Relaxed structures: amorphous As36S32Se32

A learned potential made each cell by melting and quenching, and DFT then relaxed it at 0 K.

A cell of the glass, with its volume free (As36S32Se32), relaxed in r2SCAN+rVV10:
100
Lattice="14.2103 0 0 0 14.2103 0 0 0 14.2103" pbc="T T T"
Se 13.797 12.066 0.005
S 0.774 8.743 0.464
As 12.984 9.861 0.686
Se 6.849 2.367 0.936
Se 5.47 5.839 1.438
As 7.531 4.616 1.469
As 2.956 10.803 1.519
Se 11.518 4.327 1.604
Se 2.034 5.802 1.73
S 8.512 9.723 1.745
Se 5.197 11.611 2.069
As 11.316 1.994 2.21
As 1.092 7.882 2.558
Se 8.639 7.677 2.657
S 12.173 7.212 2.844
As 6.639 9.161 2.844
Se 1.999 12.677 2.765
S 13.092 10.421 2.871
Se 3.136 9.019 3.179
Se 5.266 0.354 3.525
Se 13.292 1.654 3.592
S 3.704 3.37 3.609
As 10.762 5.551 3.577
Se 9.508 2.136 3.833
As 5.737 4.296 3.925
As 11.441 9.116 3.855
As 13.781 3.994 3.971
As 4.084 12.564 3.985
S 9.157 12.763 4.548
S 7.184 10.116 4.846
S 5.276 6.282 4.912
As 4.165 1.758 5.145
S 11.021 13.289 5.135
S 12.017 4.673 5.224
S 2.065 5.309 5.428
As 10.821 1.292 5.669
S 0.906 3.623 5.769
Se 6.108 2.904 5.979
Se 12.59 9.12 6.015
Se 5.482 9.291 6.003
As 7.673 13.38 6.173
S 1.17 6.929 6.289
Se 2.326 10.652 6.678
As 4.607 11.412 6.848
S 10.929 10.221 6.98
As 4.998 5.522 7.089
Se 8.963 0.93 7.151
Se 7.306 6.139 7.288
S 2.548 13.932 7.707
Se 10.422 6.846 7.839
Se 8.073 11.588 7.805
S 13.772 12.07 7.961
Se 4.187 7.559 8.201
As 2.04 6.531 8.389
Se 10.378 3.557 8.614
As 1.717 11.974 8.616
S 5.757 0.461 8.659
Se 12.788 0.924 8.696
Se 2.994 2.756 8.77
As 10.167 9.055 8.778
As 13.208 7.232 9.087
S 4.676 11.042 9.099
S 7.499 5.66 9.442
S 1.014 8.223 9.433
As 3.594 0.551 9.513
As 9.761 5.588 9.795
As 6.695 11.899 9.777
As 12.787 12.985 9.822
Se 13.839 3.844 10.003
As 6.938 1.692 10.206
As 11.835 2.508 10.245
Se 12.115 8.999 10.257
Se 4.056 4.018 10.407
S 7.228 9.772 10.442
S 8.8 0.342 10.482
Se 12.909 5.747 11.006
S 0.409 13.486 11.105
S 3.128 8.943 11.629
S 10.173 11.214 11.736
S 5.742 6.76 11.987
S 5.867 0.976 12.094
As 4.451 10.688 12.119
As 0.856 11.513 12.191
As 2.182 3.416 12.281
S 1.995 5.664 12.352
S 9.135 7.991 12.369
As 8.312 10.102 12.398
As 9.014 0.927 12.668
S 2.882 12.283 12.815
Se 11.323 0.121 12.864
As 5.715 3.032 13.094
As 4.099 7.656 13.304
S 8.436 5.146 13.64
As 7.38 7.11 13.55
As 10.421 12.298 13.758
Se 8.19 13.248 13.935
Se 0.25 3.237 14.028
S 5.235 9.581 13.984
Se 3.58 2.781 14.139
As 0.442 5.597 14.084

A cell of the glass, with its volume free (As36S32Se32), relaxed in r2SCAN+rVV10:
100
Lattice="14.0551 0 0 0 14.0551 0 0 0 14.0551" pbc="T T T"
Se 3.834 3.696 0.122
S 2.412 10.549 0.069
As 7.242 3.478 0.195
S 12.261 14.028 0.25
S 6.519 1.319 0.378
As 8.181 11.643 0.429
As 8.816 8.073 0.556
S 12.143 3.515 0.749
Se 6.683 6.858 0.732
S 13.762 7.263 0.77
As 2.079 5.16 0.906
Se 1.779 12.525 0.861
Se 12.667 9.188 1.062
As 10.996 1.631 1.267
S 8.469 9.898 1.857
As 3.635 0.699 2.019
Se 8.987 13.126 2.124
S 9.696 6.833 2.235
S 7.889 3.751 2.33
S 3.374 6.331 2.304
Se 5.386 12.99 2.317
As 7.111 0.572 2.451
Se 1.171 3.776 2.692
As 7.634 5.977 2.769
S 4.55 2.374 3.298
Se 12.203 1.502 3.459
As 13.079 9.374 3.475
S 5.211 9.406 3.656
S 11.564 11.041 3.744
S 2.387 0.015 3.801
S 0.768 10.828 3.785
As 13.319 12.542 3.814
S 10.867 3.163 4.098
As 2.644 5.033 4.09
Se 12.28 4.859 4.346
Se 1.02 6.751 4.833
As 7.114 9.104 4.925
As 4.48 11.091 5.036
As 3.659 1.36 5.14
Se 1.639 2.636 5.712
As 4.134 7.657 5.722
S 6.424 3.109 5.84
S 9.966 13.808 5.841
S 9.188 5.561 6.023
Se 6.711 11.23 6.023
S 13.504 12.999 6.039
As 12.008 0.69 6.293
As 11.458 5.722 6.449
S 6.29 7.558 6.413
Se 3.361 9.702 6.703
S 13.278 9.689 6.823
As 9.015 3.554 6.998
Se 9.735 9.132 7.054
As 1.226 6.809 7.21
Se 3.255 13.13 7.353
S 3.418 6.352 7.54
As 11.482 10.916 7.536
As 5.668 3.783 7.696
As 5.425 0.079 7.765
Se 11.328 3.743 7.778
S 0.307 4.872 7.944
As 9.35 0.201 8.007
As 2.028 3.389 7.978
S 11.504 0.486 8.585
S 4.597 1.959 8.687
As 13.094 8.582 8.787
Se 0.562 1.77 9.018
Se 8.786 8.761 9.141
Se 7.749 3.831 9.22
S 9.454 12.452 9.408
Se 0.247 12.583 9.405
As 2.171 14.021 9.396
Se 1.265 8.998 9.669
S 11.901 10.303 9.69
Se 7.411 11.643 9.778
As 6.615 6.082 9.866
As 9.949 6.816 9.971
Se 6.11 13.552 10.045
Se 4.992 8.589 10.358
As 12.75 5.757 10.564
Se 3.265 11.502 10.794
As 3.408 6.743 10.935
As 0.93 10.965 11.069
Se 11.589 3.741 11.196
S 5.102 5.161 11.283
Se 8.218 6.529 11.598
S 11.492 7.404 11.571
S 0.406 5.599 12.047
Se 3.615 0.638 12.339
As 2.491 2.768 12.42
Se 5.711 9.37 12.418
Se 10.994 13.329 12.622
As 0.619 7.733 12.778
As 1.409 13.795 12.804
Se 9.195 2.633 13.038
S 2.932 7.486 13.035
As 4.251 11.307 12.99
As 10.716 4.467 13.312
Se 10.289 11.223 13.289
S 0.74 1.76 13.537

A cell of the glass, with its volume free (As36S32Se32), relaxed in r2SCAN+rVV10:
100
Lattice="14.0867 0 0 0 14.0867 0 0 0 14.0867" pbc="T T T"
As 8.252 10.678 0.129
As 2.595 12.594 0.248
As 13.088 13.616 0.653
Se 9.426 2.441 0.756
S 12.714 3.117 0.891
S 6.709 7.051 0.949
S 2.649 6.294 1.236
As 9.339 4.762 1.288
Se 4.021 9.431 1.442
Se 0.754 3.316 1.47
Se 6.947 4.972 1.735
S 11.739 12.086 1.674
As 13.364 10.537 2.127
S 9.575 8.159 2.478
As 5.305 7.753 2.609
S 1.186 13.641 3.005
S 7.097 1.952 3.171
Se 3.617 1.919 3.278
S 11.405 7.89 3.295
S 10.492 1.23 3.429
S 10.164 4.809 3.429
Se 6.696 9.443 3.723
Se 0.942 11.498 3.706
S 8.144 12.993 3.784
As 0.396 6.821 3.94
S 12.27 9.625 3.992
S 8.26 7.993 4.13
As 11.487 3.121 4.183
S 4.241 12.549 4.339
Se 2.19 5.306 4.354
As 9.785 11.549 4.412
As 2.675 0.137 4.631
As 8.591 0.978 4.623
As 5.505 2.183 4.76
Se 5.585 4.571 4.99
S 1.166 8.682 5.071
Se 11.507 12.97 5.338
S 13.036 5.947 5.461
Se 3.32 8.272 5.58
S 0.659 2.597 6.073
As 5.568 12.93 6.136
As 8.843 4.743 6.283
Se 10.738 3.261 6.503
As 1.801 4.508 6.586
Se 9.31 10.69 6.678
As 3.417 10.34 6.905
S 5.607 10.824 7
As 11.628 11.24 7.044
S 0.076 5.86 7.14
As 5.575 4.531 7.413
S 6.117 6.748 7.488
Se 3.997 0.06 7.555
S 9.629 6.468 7.578
Se 0.352 13.669 7.614
S 7.61 3.6 7.847
Se 7.744 13.913 8.109
As 0.936 1.857 8.198
As 0.259 9.848 8.251
Se 12.448 8.395 8.524
As 11.239 12.891 8.851
As 7.846 6.532 8.981
S 1.718 8.269 9.041
As 5.751 0.861 9.067
Se 3.613 9.392 9.13
Se 12.928 2.209 9.422
Se 7.907 8.897 9.554
As 12.195 4.485 9.829
As 13.498 13.103 9.808
Se 8.683 0.495 10.196
S 0.241 11.052 10.187
S 10.597 11.49 10.476
As 3.167 12.668 10.497
S 5.244 4.766 10.586
S 14.021 5.587 10.578
As 13.12 7.711 10.776
Se 5.379 13.464 10.945
As 3.251 5.681 11.026
As 8.505 12.302 11
S 10.965 7.115 11.114
Se 1.886 0.411 11.505
As 7.927 8.277 11.871
Se 11.258 3.772 11.973
S 8.167 4.736 12.24
Se 4.261 7.526 12.292
Se 3.422 11.288 12.483
As 8.385 2.525 12.631
Se 2.818 3.942 12.668
Se 6.481 9.995 12.721
As 13.011 2.359 12.821
As 5.919 4.554 12.806
Se 11.745 0.287 12.867
S 9.694 9.435 12.864
S 6.144 2.322 13.033
As 11.007 7.156 13.43
Se 8.751 12.858 13.364
S 2.86 0.568 13.458
Se 0.373 11.96 13.633
Se 13.08 7.789 13.931
As 1.196 5.121 14.023
As 2.639 8.155 14.02

A cell of the glass, with its volume free (As36S32Se32), relaxed in r2SCAN+rVV10:
100
Lattice="14.0241 0 0 0 14.0241 0 0 0 14.0241" pbc="T T T"
As 9.743 13.983 0.194
Se 2.431 2.3 0.312
Se 11.067 8.673 0.384
Se 5.777 3.393 0.515
S 0.588 9.158 0.781
Se 12.787 3.88 1.145
As 6.71 6.476 1.088
As 13.078 7.465 1.055
As 12.314 11.647 1.11
As 3.619 4.191 1.243
As 9.927 6.811 1.528
S 6.817 11.348 1.603
S 4.611 0.081 1.749
Se 12.876 13.928 1.829
S 0.139 10.662 2.063
As 6.819 13.593 2.066
Se 0.596 4.745 2.362
Se 8.03 7.968 2.461
S 10.688 11.587 2.735
Se 9.893 1.438 2.817
S 12.6 7.744 3.241
S 4.597 9.43 3.17
S 3.636 3.374 3.421
As 11.332 13.61 3.647
As 6.481 10.632 3.732
As 5.625 4.175 4.022
S 8.705 4.442 4.109
As 13.686 6.011 4.242
Se 0.853 1.475 4.308
Se 6.471 1.938 4.434
S 12.096 4.369 4.413
S 2.969 6.883 4.428
S 5.473 12.51 4.557
As 8.854 2.311 4.832
Se 1.972 13.511 4.769
As 10.352 5.517 5.215
As 4.29 8.531 5.208
As 10.038 8.746 5.184
Se 0.629 9.869 5.355
As 2.424 2.366 5.906
Se 9.625 10.956 6.072
S 8.213 7.907 6.226
S 1.447 4.357 6.367
Se 5.183 4.722 6.364
Se 2.738 10.083 6.376
Se 12.188 1.297 6.482
As 3.091 5.902 6.5
S 11.783 7.962 6.582
As 6.587 12.678 6.582
S 12.957 13.267 6.594
As 1.193 13.182 7.072
As 13.069 9.71 7.229
S 6.179 10.558 7.258
Se 10.46 4.445 7.364
As 8.27 9.709 7.697
S 7.34 1.974 7.75
Se 4.675 13.445 7.826
Se 1.507 1.327 7.956
As 10.613 1.221 8.375
As 5.138 1.777 8.37
As 8.407 5.234 8.458
Se 0.512 8.43 8.681
Se 10.824 12.854 8.799
S 8.719 12.36 9.182
Se 5.169 6.484 9.396
S 9.331 7.062 9.51
Se 0.155 4.57 9.762
Se 2.939 10.978 9.844
As 7.988 1.715 9.91
S 12.082 2.086 9.867
S 6.079 8.444 9.947
As 12.143 5.888 10.043
Se 8.756 3.938 10.463
Se 13.092 8.103 10.499
S 5.765 1.628 10.556
Se 3.322 4.047 10.754
As 1.802 5.951 10.793
As 0.731 13.378 11.008
As 7.722 7.373 11.104
As 8.085 12.681 11.396
As 11.727 0.572 11.507
As 5.227 5.272 11.522
As 4.182 12.26 11.468
S 7.045 10.717 11.748
S 2.774 0.017 11.762
As 1.963 9.895 11.795
Se 8.754 9.319 12.123
Se 0.065 11.369 12.175
S 11.639 5.572 12.252
S 13.77 0.77 12.508
Se 10.071 12.12 12.6
As 13.394 4.221 12.796
S 10.391 1.76 12.937
Se 4.096 6.853 13.05
Se 1.116 5.846 13.127
S 3.522 10.861 13.13
S 5.851 8.028 13.683
As 4.59 1.317 13.891
S 7.496 0.255 13.98
S 8.591 5.799 14.011

A cell of the glass, with its volume free (As36S32Se32), relaxed in r2SCAN+rVV10:
100
Lattice="14.0312 0 0 0 14.0312 0 0 0 14.0312" pbc="T T T"
As 8.792 6.718 0.211
Se 4.247 7.266 0.213
As 0.513 10.615 0.392
S 11.029 6.695 0.689
S 10.677 10.292 0.668
S 2.902 10.835 0.737
S 8.165 3.695 1.4
S 1.043 13.502 1.469
Se 12.916 13.304 1.784
Se 3.609 4.055 1.867
As 10.285 3.116 1.999
S 8.421 8.086 2.06
As 10.689 8.463 2.104
As 7.653 0.865 2.205
Se 4.651 13.783 2.218
S 9.927 0.884 2.312
As 3.53 6.396 2.422
S 13.899 9.851 2.382
S 1.3 6.763 2.583
Se 7.907 12.496 2.625
As 1.516 1.406 2.747
S 5.408 10.173 2.67
Se 3.243 10.008 2.843
S 13.254 4.284 3.254
As 13.342 11.778 3.596
As 5.764 12.212 3.677
Se 3.441 0.713 4.004
As 12.55 2.263 3.953
S 11.195 11.334 4.055
As 6.697 5.918 4.229
Se 10.118 6.048 4.193
As 0.86 5.441 4.383
S 0.366 1.13 4.65
Se 8.059 3.913 4.889
S 6.389 2.4 5.111
S 4.761 5.326 5.198
As 9.327 8.332 5.15
Se 13.524 7.217 5.292
Se 3.078 8.91 5.677
As 10.26 0.403 5.956
Se 7.202 7.506 5.967
Se 11.467 2.514 6.099
As 11.585 5.972 6.111
As 11.403 11.053 6.328
Se 1.216 10.149 6.386
Se 9.06 10.783 6.575
As 5.487 3.696 6.68
S 10.714 7.928 6.905
Se 3.28 2.77 6.958
S 11.856 13.198 6.961
Se 1.898 12.298 7.135
Se 5.427 10.527 7.581
As 4.394 8.357 7.655
S 8.951 0.919 7.773
Se 8.925 5.18 8.091
S 0.335 0.762 8.607
As 2.999 4.492 8.635
As 0.332 12.547 9.031
S 2.692 8.799 9.128
As 9.312 13.138 9.101
Se 13.247 9.461 9.205
Se 12.196 5.815 9.314
As 7.1 10.464 9.31
S 7.053 12.71 9.285
Se 0.881 3.921 9.518
Se 3.981 0.744 9.676
As 9.959 6.741 9.667
As 9.398 3.594 9.859
S 7.292 2.743 10.121
As 3.703 12.45 10.311
As 11.246 10.085 10.442
As 1.136 1.658 10.526
S 4.125 3.755 10.498
As 13.489 7.447 10.535
As 6.225 4.66 10.637
Se 3.4 7.389 10.659
S 9.684 0.427 10.924
S 5.574 7.927 10.957
S 1.516 12.46 10.987
S 9.276 5.335 11.364
Se 5.704 10.08 11.408
Se 12.961 1.706 11.582
Se 12.275 11.927 11.612
Se 11.673 8.212 11.943
As 4.723 1.125 11.95
S 8.693 11.576 12.158
S 4.512 12.919 12.389
As 10.333 13.059 12.579
S 8.553 8.343 12.666
Se 6.076 4.337 13.062
As 3.04 9.015 13.167
As 7.953 2.827 13.318
Se 2.789 1.677 13.433
S 0.859 8.532 13.514
As 2.815 4.102 13.572
Se 0.451 4.578 13.577
As 13.436 2.414 13.842
Se 11.159 3.213 13.759
S 7.264 0.736 13.957
As 8.521 10.201 14.004

A cell of the glass, with its volume free (As36S32Se32), relaxed in r2SCAN+rVV10:
100
Lattice="14.2281 0 0 0 14.2281 0 0 0 14.2281" pbc="T T T"
S 2.082 9.997 0.049
Se 7.311 1.784 0.274
Se 0.903 3.521 0.315
Se 10.522 0.472 0.535
S 9.067 10.376 0.503
S 13.522 11.705 0.484
Se 1.907 5.54 0.974
As 8.778 8.206 1.173
Se 10.066 4.124 1.253
Se 14.195 0.504 1.68
Se 5.477 4.551 1.706
As 3.335 0.814 1.845
S 4.406 11.646 1.764
S 0.354 6.694 2.015
As 9.622 1.886 2.238
As 4.276 9.402 2.171
S 7.816 12.878 2.256
S 1.691 13.515 2.334
Se 11.983 8.793 2.37
As 0.459 2.758 2.566
As 9.085 11.055 2.679
Se 11.07 12.423 2.942
S 6.31 9.095 3.109
As 7.232 3.91 3.161
As 12.848 10.815 3.315
As 5.871 12.305 3.335
Se 5.175 0.386 3.393
Se 2.62 2.446 3.485
S 11.509 2.403 3.487
S 7.926 6.043 3.686
S 11.328 5.993 3.927
Se 0.722 6.35 4.175
Se 3.2 9.294 4.361
Se 5.755 3.367 5.002
As 5.314 8.244 5.024
Se 8.177 0.63 5.066
As 11.532 1.082 5.286
As 12.983 5.385 5.344
As 9.502 5.876 5.311
S 12.209 10.223 5.443
Se 13.938 1.495 5.532
Se 9.007 8.235 5.662
Se 0.993 12.078 5.793
Se 2.85 13.404 5.751
As 7.718 12.615 6.005
As 13.954 8.921 6.136
Se 7.47 2.482 6.342
As 4.549 11.521 6.361
S 6.098 9.667 6.534
S 10.751 2.625 6.836
Se 2.614 6.538 6.987
S 12.979 7.019 6.967
S 5.991 12.987 7.38
As 9.677 12.345 7.543
S 3.747 3.128 7.625
As 13.59 0.552 7.723
As 4.512 5.232 7.714
As 10.304 8.692 7.681
As 1.542 3.415 8.045
Se 3.271 10.473 8.093
As 1.151 11.696 8.186
As 12.454 2.731 8.292
Se 13.903 9.81 8.405
Se 8.808 10.372 8.596
Se 9.237 6.858 8.801
Se 1.339 1.173 8.92
S 8.956 13.83 9.095
As 2.949 6.255 9.352
S 5.157 1.274 9.996
S 1.724 4.509 10.035
As 5.109 8.548 10.2
As 12.069 0.071 10.348
S 11.42 2.202 10.257
Se 12.555 5.642 10.57
As 5.626 3.446 10.663
As 10.397 6.703 10.934
S 11.404 8.762 10.925
Se 9.989 13.106 10.886
S 6.202 6.73 11.051
S 7.738 3.418 11.211
As 13.472 7.8 11.223
Se 6.302 14.106 11.216
S 6.512 9.946 11.322
S 3.251 8.704 11.55
S 0.056 11.1 11.63
S 3.692 11.935 11.92
As 7.711 8.095 12.026
Se 13.06 0.13 12.502
As 12.501 11.987 12.727
S 4.721 3.583 12.793
As 9.153 1.559 12.972
Se 4.858 13.536 12.96
As 4.118 10.043 13.136
Se 10.456 3.619 13.254
S 13.59 7.63 13.511
As 1.268 11.914 13.474
As 6.707 4.031 13.738
S 6.972 7.667 14.116
As 11.876 8.959 14.147
S 10.405 7.214 14.163
